Computed properties of Sr3Mg2Sb4 (C2/m)

Sr3Mg2Sb4 was derived from Ba3Mg2As4 (C2/m; itself a constructed crystal) by replacing Ba by Sr, then replacing As by Sb.

Method
The geometry is from r2SCAN (VASP, 450 eV cutoff) under symmetry constraints. Single-point runs followed with vdW-DF3-opt1 (Quantum ESPRESSO). Values from PBEsol (VASP) and the machine-learned potential MACE-MPA-0 follow a separate relaxation.

Computing times, on virtual CPUs of a shared AMD EPYC server
Method | k-points | One run
r2SCAN (VASP) | 7×5×7 | not given
r2SCAN (GPAW) | 7×5×7 | 45 min on 8 CPUs
PBEsol (VASP) | 7×5×7 | not given
vdW-DF3-opt1 (Quantum ESPRESSO) | 7×5×7 | not given
MACE-MPA-0 | n/a | under 1 s on 1 CPU
One run is the wall time to compute the 9-atom cell from scratch, at fixed geometry with those k-points, plus any analysis of its bands, orbitals and charges, which differs between methods.

vdW-DF3-opt1 is a nonlocal van der Waals functional of the third generation, whose exchange and kernel were fitted together to molecular dimers. The density of states is a broadened average over interpolated bands, and can be 20% or more from the value at the Fermi level itself.

Structure
The crystal is monoclinic (C2/m). Its primitive cell in POSCAR format:
Sr3Mg2Sb4
1.0
0 4.7255 0
-2.8704 0 7.0902
8.6816 -2.3627 -0.0562
Mg Sb Sr
2 4 3
Direct
0.3233 0.0209 0.6466
0.6767 0.9791 0.3534
0.2091 0.2091 0.4181
0.7909 0.7909 0.5819
0.4935 0.3075 0.987
0.5065 0.6925 0.013
0 0 0
0.1394 0.5676 0.2789
0.8606 0.4324 0.7211

Properties
Formation energy (eV/atom): r2SCAN gives −1.002, PBEsol gives −0.832, MACE-MPA-0 gives −0.830
Volume per atom (Å³): r2SCAN gives 32.23, PBEsol gives 31.00, MACE-MPA-0 gives 32.45
Bulk modulus (GPa): MACE-MPA-0 gives 31
Density of states at E_F (states/eV per atom): r2SCAN gives 0.11, PBEsol gives 0.20, vdW-DF3-opt1 gives 0.17

It has no band gap in r2SCAN, and the states at the Fermi level are mainly Sb p.

Stability
At 0 K, MACE-MPA-0 finds no imaginary vibration in a supercell of 72 atoms.